Relaxed structures: Cmcm TaB(010) on F-43m NbRuSb(110)

8 cells of TaB(010) on 3 of NbRuSb(110), with [001] along [001]; the film is strained by −0.4% and −2.4% in the plane and +0.9% along its normal. The learned potential PET-MAD placed the film on the substrate, for up to three pairs of terminations. DFT then relaxed up to 6 Å on each side of the interface, with the rest of the substrate held and the rest of the film rigid, and the same atoms of each slab alone.

The interface (48 B, 33 Nb, 33 Ru, 33 Sb and 48 Ta atoms), relaxed in r2SCAN+rVV10:
195
Lattice="0 6.1499 0 -13.0459 0 0 0 0 50.4" pbc="T T F"
Sb -8.699 3.187 7.464
Sb -4.35 3.187 7.464
Sb -0.001 3.187 7.464
Nb -8.697 0.055 7.752
Nb -4.349 0.055 7.752
Nb 0 0.055 7.752
Ru -10.868 1.536 7.774
Ru -6.52 1.536 7.774
Ru -2.171 1.536 7.774
Nb -10.871 3.064 9.721
Nb -6.523 3.064 9.721
Nb -2.174 3.064 9.721
Ru -8.697 4.665 9.78
Ru -4.349 4.665 9.78
Ru 0 4.665 9.78
Sb -10.871 6.14 9.846
Sb -6.523 6.14 9.846
Sb -2.174 6.14 9.846
Sb -8.697 3.084 11.938
Sb -4.349 3.084 11.938
Sb 0 3.084 11.938
Nb -8.697 0.014 11.983
Nb -4.348 0.014 11.983
Nb 0 0.014 11.983
Ru -10.873 1.543 11.982
Ru -6.524 1.543 11.982
Ru -2.175 1.543 11.982
Sb -10.872 0 14.13
Sb -6.523 0 14.13
Sb -2.174 0 14.13
Nb -10.872 3.075 14.13
Nb -6.523 3.075 14.13
Nb -2.174 3.075 14.13
Ru -8.697 4.612 14.13
Ru -4.349 4.612 14.13
Ru 0 4.612 14.13
Nb -8.697 0 16.304
Nb -4.349 0 16.304
Nb 0 0 16.304
Ru -10.872 1.538 16.304
Ru -6.523 1.538 16.304
Ru -2.174 1.538 16.304
Sb -8.697 3.075 16.304
Sb -4.349 3.075 16.304
Sb 0 3.075 16.304
Sb -10.872 0 18.478
Sb -6.523 0 18.478
Sb -2.174 0 18.478
Nb -10.872 3.075 18.478
Nb -6.523 3.075 18.478
Nb -2.174 3.075 18.478
Ru -8.697 4.612 18.478
Ru -4.349 4.612 18.478
Ru 0 4.612 18.478
Nb -8.697 0 20.652
Nb -4.349 0 20.652
Nb 0 0 20.652
Ru -10.872 1.538 20.652
Ru -6.523 1.538 20.652
Ru -2.174 1.538 20.652
Sb -8.697 3.075 20.652
Sb -4.349 3.075 20.652
Sb 0 3.075 20.652
Sb -10.872 0 22.827
Sb -6.523 0 22.827
Sb -2.174 0 22.827
Nb -10.872 3.075 22.827
Nb -6.523 3.075 22.827
Nb -2.174 3.075 22.827
Ru -8.697 4.612 22.827
Ru -4.349 4.612 22.827
Ru 0 4.612 22.827
Ru -10.871 1.524 25.007
Ru -6.501 1.536 25.002
Ru -2.195 1.536 25.002
Sb -8.692 3.048 24.976
Sb -0.005 3.048 24.976
Sb -4.348 3.085 25.015
Nb -8.684 6.134 24.994
Nb -4.348 6.142 25.006
Nb -0.013 6.134 24.994
Ru -8.676 4.611 27.099
Ru -0.02 4.611 27.1
Nb -10.871 3.005 27.176
Nb -6.522 3.08 27.184
Nb -2.174 3.08 27.184
Ru -4.348 4.583 27.227
Sb -10.871 6.1 27.154
Sb -6.471 6.14 27.159
Sb -2.224 6.14 27.159
Nb -8.638 0.104 29.237
Nb -0.058 0.104 29.238
Ru -6.628 1.569 29.302
Ru -2.067 1.569 29.302
Sb -12.963 3.262 29.329
Sb -8.778 3.262 29.329
Ru -10.871 1.418 29.376
Nb -4.348 0.169 29.537
Sb -4.348 3.353 29.576
Ta -12.45 1.888 31.68
Ta -9.287 1.888 31.68
Ta -5.974 1.977 31.709
Ta -2.717 1.978 31.709
Ta -12.541 4.984 31.724
Ta -9.196 4.983 31.724
Ta -5.991 5.03 31.671
Ta -2.7 5.03 31.67
B -4.345 0.414 32.464
B -10.868 3.451 32.542
B -10.868 0.373 32.598
B -7.607 0.4 32.556
B -1.084 0.4 32.556
B -7.595 3.47 32.552
B -4.345 3.491 32.579
B -1.096 3.47 32.552
B -4.345 5.03 33.449
B -10.868 1.913 33.516
B -7.613 1.929 33.493
B -4.346 1.943 33.502
B -1.078 1.929 33.493
B -10.868 4.995 33.508
B -7.601 5.014 33.503
B -1.09 5.015 33.503
Ta -12.501 0.387 34.293
Ta -9.236 0.387 34.293
Ta -5.972 0.401 34.275
Ta -2.719 0.401 34.275
Ta -12.5 3.465 34.277
Ta -9.236 3.465 34.277
Ta -5.982 3.474 34.293
Ta -2.709 3.474 34.293
Ta -10.868 1.93 36.136
Ta -7.605 1.933 36.132
Ta -4.345 1.933 36.126
Ta -1.086 1.933 36.132
Ta -10.868 5.004 36.134
Ta -7.603 5.008 36.131
Ta -4.345 5.011 36.127
Ta -1.087 5.008 36.131
B -12.499 0.394 36.878
B -9.238 0.394 36.878
B -5.976 0.394 36.878
B -2.715 0.394 36.878
B -12.499 3.469 36.878
B -9.238 3.469 36.878
B -5.976 3.469 36.878
B -2.715 3.469 36.878
B -12.499 1.932 37.907
B -9.237 1.932 37.907
B -5.976 1.932 37.907
B -2.715 1.932 37.907
B -12.499 5.007 37.907
B -9.237 5.007 37.907
B -5.976 5.007 37.907
B -2.715 5.007 37.907
Ta -10.868 0.395 38.651
Ta -7.606 0.395 38.651
Ta -4.345 0.395 38.651
Ta -1.083 0.395 38.651
Ta -10.868 3.47 38.651
Ta -7.606 3.47 38.651
Ta -4.345 3.47 38.651
Ta -1.083 3.47 38.651
Ta -12.498 1.931 40.469
Ta -9.236 1.931 40.469
Ta -5.975 1.931 40.469
Ta -2.713 1.931 40.469
Ta -12.498 5.006 40.469
Ta -9.236 5.006 40.469
Ta -5.975 5.006 40.469
Ta -2.713 5.006 40.469
B -10.868 0.395 41.245
B -7.606 0.395 41.245
B -4.345 0.395 41.245
B -1.083 0.395 41.245
B -10.868 3.47 41.245
B -7.606 3.47 41.245
B -4.345 3.47 41.245
B -1.083 3.47 41.245
B -10.868 1.931 42.202
B -7.607 1.931 42.202
B -4.345 1.931 42.202
B -1.084 1.931 42.202
B -10.868 5.006 42.202
B -7.607 5.006 42.202
B -4.345 5.006 42.202
B -1.084 5.006 42.202
Ta -12.499 0.393 42.995
Ta -9.237 0.393 42.995
Ta -5.976 0.393 42.995
Ta -2.714 0.393 42.995
Ta -12.499 3.468 42.995
Ta -9.237 3.468 42.995
Ta -5.976 3.468 42.995
Ta -2.714 3.468 42.995

The strained slab of Cmcm TaB(010) alone (48 B and 48 Ta atoms), relaxed in r2SCAN+rVV10:
96
Lattice="0 6.1499 0 -13.0459 0 0 0 0 25.6" pbc="T T F"
Ta -12.497 1.897 7.154
Ta -9.238 1.897 7.153
Ta -5.974 1.897 7.154
Ta -2.715 1.897 7.154
Ta -12.496 4.971 7.154
Ta -9.238 4.972 7.154
Ta -5.974 4.971 7.154
Ta -2.715 4.972 7.154
B -10.867 0.359 7.942
B -7.606 0.359 7.94
B -4.345 0.359 7.942
B -1.083 0.359 7.94
B -10.867 3.434 7.942
B -7.606 3.434 7.94
B -4.345 3.434 7.942
B -1.083 3.434 7.94
B -10.867 1.897 8.888
B -7.606 1.897 8.886
B -4.345 1.897 8.888
B -1.083 1.897 8.886
B -10.867 4.972 8.889
B -7.606 4.972 8.886
B -4.345 4.972 8.888
B -1.083 4.972 8.886
Ta -12.499 0.359 9.685
Ta -9.236 0.359 9.685
Ta -5.976 0.359 9.685
Ta -2.714 0.359 9.685
Ta -12.499 3.434 9.685
Ta -9.236 3.434 9.685
Ta -5.976 3.434 9.685
Ta -2.714 3.434 9.685
Ta -10.867 1.897 11.548
Ta -7.606 1.897 11.548
Ta -4.344 1.897 11.548
Ta -1.083 1.897 11.548
Ta -10.867 4.972 11.548
Ta -7.606 4.972 11.548
Ta -4.344 4.972 11.548
Ta -1.083 4.972 11.548
B -12.498 0.359 12.289
B -9.237 0.359 12.289
B -5.975 0.359 12.289
B -2.714 0.359 12.289
B -12.498 3.434 12.289
B -9.237 3.434 12.289
B -5.975 3.434 12.289
B -2.714 3.434 12.289
B -12.498 1.897 13.317
B -9.236 1.897 13.317
B -5.975 1.897 13.317
B -2.714 1.897 13.317
B -12.498 4.972 13.317
B -9.236 4.972 13.317
B -5.975 4.972 13.317
B -2.714 4.972 13.317
Ta -10.867 0.36 14.062
Ta -7.605 0.36 14.062
Ta -4.344 0.36 14.062
Ta -1.082 0.36 14.062
Ta -10.867 3.435 14.062
Ta -7.605 3.435 14.062
Ta -4.344 3.435 14.062
Ta -1.082 3.435 14.062
Ta -12.497 1.896 15.88
Ta -9.235 1.896 15.88
Ta -5.974 1.896 15.88
Ta -2.712 1.896 15.88
Ta -12.497 4.971 15.88
Ta -9.235 4.971 15.88
Ta -5.974 4.971 15.88
Ta -2.712 4.971 15.88
B -10.867 0.36 16.656
B -7.605 0.36 16.656
B -4.344 0.36 16.656
B -1.083 0.36 16.656
B -10.867 3.435 16.656
B -7.605 3.435 16.656
B -4.344 3.435 16.656
B -1.083 3.435 16.656
B -10.867 1.896 17.613
B -7.606 1.896 17.613
B -4.344 1.896 17.613
B -1.083 1.896 17.613
B -10.867 4.971 17.613
B -7.606 4.971 17.613
B -4.344 4.971 17.613
B -1.083 4.971 17.613
Ta -12.498 0.358 18.406
Ta -9.236 0.358 18.406
Ta -5.975 0.358 18.406
Ta -2.713 0.358 18.406
Ta -12.498 3.433 18.406
Ta -9.236 3.433 18.406
Ta -5.975 3.433 18.406
Ta -2.713 3.433 18.406

The interface (48 B, 33 Nb, 33 Ru, 33 Sb and 48 Ta atoms), relaxed in r2SCAN+rVV10:
195
Lattice="0 6.1499 0 -13.0459 0 0 0 0 50.4" pbc="T T F"
Sb -8.699 3.187 7.499
Sb -4.35 3.187 7.499
Sb -0.001 3.187 7.499
Nb -8.697 0.055 7.787
Nb -4.349 0.055 7.787
Nb 0 0.055 7.787
Ru -10.868 1.536 7.809
Ru -6.52 1.536 7.809
Ru -2.171 1.536 7.809
Nb -10.871 3.064 9.756
Nb -6.523 3.064 9.756
Nb -2.174 3.064 9.756
Ru -8.697 4.665 9.814
Ru -4.349 4.665 9.814
Ru 0 4.665 9.814
Sb -10.871 6.14 9.881
Sb -6.523 6.14 9.881
Sb -2.174 6.14 9.881
Nb -8.697 0.014 12.017
Nb -4.348 0.014 12.017
Nb 0 0.014 12.017
Ru -10.873 1.543 12.017
Ru -6.524 1.543 12.017
Ru -2.175 1.543 12.017
Sb -8.697 3.084 11.973
Sb -4.349 3.084 11.973
Sb 0 3.084 11.973
Sb -10.872 0 14.164
Sb -6.523 0 14.164
Sb -2.174 0 14.164
Nb -10.872 3.075 14.164
Nb -6.523 3.075 14.164
Nb -2.174 3.075 14.164
Ru -8.697 4.612 14.164
Ru -4.349 4.612 14.164
Ru 0 4.612 14.164
Nb -8.697 0 16.339
Nb -4.349 0 16.339
Nb 0 0 16.339
Ru -10.872 1.538 16.339
Ru -6.523 1.538 16.339
Ru -2.174 1.538 16.339
Sb -8.697 3.075 16.339
Sb -4.349 3.075 16.339
Sb 0 3.075 16.339
Sb -10.872 0 18.513
Sb -6.523 0 18.513
Sb -2.174 0 18.513
Nb -10.872 3.075 18.513
Nb -6.523 3.075 18.513
Nb -2.174 3.075 18.513
Ru -8.697 4.612 18.513
Ru -4.349 4.612 18.513
Ru 0 4.612 18.513
Nb -8.697 0 20.687
Nb -4.349 0 20.687
Nb 0 0 20.687
Ru -10.872 1.538 20.687
Ru -6.523 1.538 20.687
Ru -2.174 1.538 20.687
Sb -8.697 3.075 20.687
Sb -4.349 3.075 20.687
Sb 0 3.075 20.687
Sb -10.872 0 22.862
Sb -6.523 0 22.862
Sb -2.174 0 22.862
Nb -10.872 3.075 22.862
Nb -6.523 3.075 22.862
Nb -2.174 3.075 22.862
Ru -8.697 4.612 22.862
Ru -4.349 4.612 22.862
Ru 0 4.612 22.862
Sb -8.697 3.022 24.964
Sb -4.339 3.075 25.017
Sb -0.01 3.075 25.017
Nb -8.697 6.122 25.033
Nb -4.323 0.013 25.052
Nb -0.026 0.013 25.052
Ru -10.875 1.529 25.058
Ru -6.52 1.529 25.058
Ru -2.175 1.553 25.05
Nb -10.868 3.025 27.144
Nb -6.528 3.025 27.144
Ru -8.698 4.526 27.106
Ru -4.314 4.662 27.128
Ru -0.036 4.661 27.128
Nb -2.175 3.204 27.23
Sb -2.175 0.162 27.325
Sb -10.884 6.13 27.254
Sb -6.512 6.13 27.254
Sb -8.698 2.841 29.17
Sb -12.856 3.107 29.215
Sb -4.54 3.107 29.215
Nb -8.698 5.76 29.394
Ru -2.175 1.837 29.542
Nb -4.27 6.122 29.58
Nb -0.081 6.122 29.58
Ru -10.752 1.241 29.667
Ru -6.645 1.241 29.667
B -10.389 5.515 31.117
B -7.008 5.515 31.117
B -3.763 2.232 31.317
B -0.588 2.232 31.317
B -10.323 2.362 31.483
B -7.074 2.362 31.483
B -3.8 5.389 31.581
B -0.551 5.389 31.581
Ta -11.982 3.874 31.816
Ta -5.415 3.874 31.816
Ta -8.698 3.981 31.779
Ta -2.175 0.705 31.949
Ta -8.698 0.876 31.897
Ta -2.175 3.83 31.9
Ta -11.961 0.808 32.051
Ta -5.436 0.808 32.051
Ta -3.796 2.338 33.793
Ta -0.554 2.338 33.793
Ta -10.332 2.368 33.794
Ta -7.065 2.368 33.794
Ta -10.325 5.426 33.753
Ta -7.072 5.426 33.753
Ta -3.808 5.395 33.854
Ta -0.543 5.395 33.854
B -11.957 0.808 34.546
B -8.698 0.817 34.496
B -5.44 0.808 34.546
B -2.175 0.795 34.533
B -11.957 3.878 34.519
B -8.698 3.897 34.515
B -5.44 3.878 34.519
B -2.175 3.865 34.524
B -11.961 2.35 35.594
B -8.698 2.349 35.575
B -5.436 2.35 35.594
B -2.175 2.335 35.587
B -11.945 5.413 35.599
B -8.698 5.425 35.558
B -5.452 5.413 35.599
B -2.175 5.414 35.619
Ta -10.323 0.81 36.325
Ta -7.074 0.81 36.325
Ta -3.809 0.804 36.344
Ta -0.541 0.804 36.344
Ta -10.321 3.886 36.335
Ta -7.075 3.886 36.335
Ta -3.808 3.873 36.348
Ta -0.543 3.873 36.348
Ta -11.96 2.344 38.152
Ta -8.698 2.344 38.152
Ta -5.437 2.344 38.152
Ta -2.175 2.344 38.152
Ta -11.96 5.419 38.152
Ta -8.698 5.419 38.152
Ta -5.437 5.419 38.152
Ta -2.175 5.419 38.152
B -10.329 0.806 38.891
B -7.067 0.806 38.891
B -3.806 0.806 38.891
B -0.544 0.806 38.891
B -10.329 3.881 38.891
B -7.067 3.881 38.891
B -3.806 3.881 38.891
B -0.544 3.881 38.891
B -10.329 2.344 39.952
B -7.067 2.344 39.952
B -3.806 2.344 39.952
B -0.544 2.344 39.952
B -10.329 5.419 39.952
B -7.067 5.419 39.952
B -3.806 5.419 39.952
B -0.544 5.419 39.952
Ta -11.959 0.805 40.653
Ta -8.698 0.805 40.653
Ta -5.436 0.805 40.653
Ta -2.175 0.805 40.653
Ta -11.959 3.88 40.653
Ta -8.698 3.88 40.653
Ta -5.436 3.88 40.653
Ta -2.175 3.88 40.653
Ta -10.327 2.343 42.556
Ta -7.066 2.343 42.556
Ta -3.804 2.343 42.556
Ta -0.542 2.343 42.556
Ta -10.327 5.418 42.556
Ta -7.066 5.418 42.556
Ta -3.804 5.418 42.556
Ta -0.542 5.418 42.556
B -11.957 0.805 42.952
B -8.695 0.805 42.952
B -5.434 0.805 42.952
B -2.172 0.805 42.952
B -11.957 3.88 42.952
B -8.695 3.88 42.952
B -5.434 3.88 42.952
B -2.172 3.88 42.952

The strained slab of Cmcm TaB(010) alone (48 B and 48 Ta atoms), relaxed in r2SCAN+rVV10:
96
Lattice="0 6.1499 0 -13.0459 0 0 0 0 25.6" pbc="T T F"
B -10.328 2.349 7.021
B -7.067 2.349 7.021
B -3.805 2.349 7.021
B -0.544 2.349 7.02
B -10.328 5.424 7.02
B -7.067 5.424 7.021
B -3.805 5.424 7.021
B -0.544 5.424 7.02
Ta -11.959 0.812 7.457
Ta -8.698 0.812 7.457
Ta -5.436 0.812 7.457
Ta -2.175 0.812 7.457
Ta -11.959 3.887 7.457
Ta -8.698 3.887 7.457
Ta -5.436 3.887 7.457
Ta -2.175 3.887 7.457
Ta -10.329 2.349 9.377
Ta -7.068 2.349 9.377
Ta -3.806 2.349 9.377
Ta -0.544 2.349 9.377
Ta -10.329 5.424 9.377
Ta -7.067 5.424 9.377
Ta -3.806 5.424 9.377
Ta -0.545 5.424 9.377
B -11.96 0.812 10.066
B -8.698 0.812 10.066
B -5.437 0.812 10.066
B -2.175 0.812 10.066
B -11.96 3.887 10.066
B -8.698 3.887 10.066
B -5.437 3.887 10.066
B -2.175 3.887 10.066
B -11.96 2.349 11.154
B -8.698 2.349 11.154
B -5.437 2.349 11.154
B -2.175 2.349 11.154
B -11.96 5.424 11.154
B -8.698 5.424 11.154
B -5.437 5.424 11.154
B -2.175 5.424 11.154
Ta -10.329 0.812 11.901
Ta -7.068 0.812 11.901
Ta -3.806 0.812 11.901
Ta -0.544 0.812 11.901
Ta -10.329 3.887 11.901
Ta -7.068 3.887 11.901
Ta -3.806 3.887 11.901
Ta -0.544 3.887 11.901
Ta -11.96 2.349 13.711
Ta -8.698 2.349 13.711
Ta -5.437 2.349 13.711
Ta -2.175 2.349 13.711
Ta -11.96 5.424 13.711
Ta -8.698 5.424 13.711
Ta -5.437 5.424 13.711
Ta -2.175 5.424 13.711
B -10.329 0.812 14.45
B -7.067 0.812 14.45
B -3.806 0.812 14.45
B -0.544 0.812 14.45
B -10.329 3.887 14.45
B -7.067 3.887 14.45
B -3.806 3.887 14.45
B -0.544 3.887 14.45
B -10.328 2.349 15.511
B -7.067 2.349 15.511
B -3.806 2.349 15.511
B -0.544 2.349 15.511
B -10.328 5.424 15.511
B -7.067 5.424 15.511
B -3.806 5.424 15.511
B -0.544 5.424 15.511
Ta -11.959 0.811 16.212
Ta -8.698 0.811 16.212
Ta -5.436 0.811 16.212
Ta -2.175 0.811 16.212
Ta -11.959 3.886 16.212
Ta -8.698 3.886 16.212
Ta -5.436 3.886 16.212
Ta -2.175 3.886 16.212
Ta -10.327 2.349 18.116
Ta -7.065 2.349 18.116
Ta -3.804 2.349 18.116
Ta -0.542 2.349 18.116
Ta -10.327 5.424 18.116
Ta -7.065 5.424 18.116
Ta -3.804 5.424 18.116
Ta -0.542 5.424 18.116
B -11.957 0.811 18.511
B -8.695 0.811 18.511
B -5.434 0.811 18.511
B -2.172 0.811 18.511
B -11.957 3.886 18.511
B -8.695 3.886 18.511
B -5.434 3.886 18.511
B -2.172 3.886 18.511
